Relaxed structures from a DFT study of these cases:
- bulk wurtzite GaN; stress-free
- bulk fcc Pt; stress-free
- a shorted capacitor of wurtzite GaN (0001) between Pt(111) electrodes; 8 cation planes thick, fcc Pt strained to fit the film, abrupt single-domain model

They can include metastable forms, forms that only their symmetry keeps from distorting, and reference structures, such as a clean host or a free molecule. Many lattices were held, and may come from another functional. Learned potentials proposed many of the starting structures, and made any amorphous part.

A periodic stack of film and electrode (24 Ga, 24 N and 20 Pt atoms), relaxed in r2SCAN+rVV10 with its third lattice vector free:
68
Lattice="0 5.5101 0 -4.7719 2.7551 0 1.1601 0.7336 32.4887" pbc="T T T"
Ga -1.569 2.773 0.047
Ga -3.162 5.529 0.048
N 0.027 5.528 1.831
N -1.563 2.772 1.981
N -3.154 5.528 1.981
Ga -3.176 3.678 2.569
Ga 0.027 3.717 2.57
Ga -1.541 6.433 2.57
N -3.157 3.687 4.52
N 0.033 3.703 4.521
N -1.547 6.441 4.521
Ga -1.557 2.774 5.15
Ga -3.148 5.529 5.15
Ga 0.034 5.53 5.178
N -1.549 2.774 7.103
N -3.139 5.529 7.103
N 0.042 5.529 7.122
Ga -3.135 3.694 7.749
Ga 0.043 3.688 7.749
Ga -1.551 6.448 7.749
N -3.131 3.698 9.699
N 0.049 3.696 9.699
N -1.544 6.453 9.698
Ga -1.541 2.779 10.34
Ga -3.132 5.535 10.342
Ga 0.049 5.535 10.334
N -1.543 2.787 12.288
N -3.133 5.543 12.29
N 0.047 5.543 12.283
Ga -3.134 3.705 12.925
Ga 0.047 3.709 12.924
Ga -1.541 6.462 12.929
N -3.14 3.707 14.873
N 0.041 3.712 14.871
N -1.545 6.464 14.881
Ga -1.548 2.797 15.516
Ga -3.144 5.545 15.507
Ga 0.047 5.542 15.524
N -3.151 5.541 17.449
N -1.556 2.796 17.466
N 0.041 5.537 17.48
Ga -1.558 6.464 18.105
Ga -3.154 3.722 18.171
Ga 0.038 3.684 18.183
Pt 0.347 2.135 20.423
Pt -2.059 3.523 20.495
Pt 0.353 4.868 20.494
Pt -2.011 6.276 20.524
Pt -1.219 2.147 22.846
Pt -3.628 3.517 22.816
Pt -3.623 6.275 22.839
Pt -1.237 4.889 22.855
Pt -2.816 4.911 25.129
Pt -0.432 6.282 25.135
Pt -2.819 7.651 25.137
Pt -0.439 3.524 25.165
Pt 0.389 2.179 27.418
Pt -1.996 3.489 27.419
Pt 0.329 4.894 27.414
Pt -2.013 6.274 27.491
Pt -3.608 3.51 29.519
Pt -1.088 2.05 29.857
Pt -1.36 4.818 29.857
Pt -3.598 6.413 29.852
N -0.487 1.716 31.863
N -1.924 4.468 31.867
N -3.593 7.091 31.862
Ga -3.592 3.506 32.285
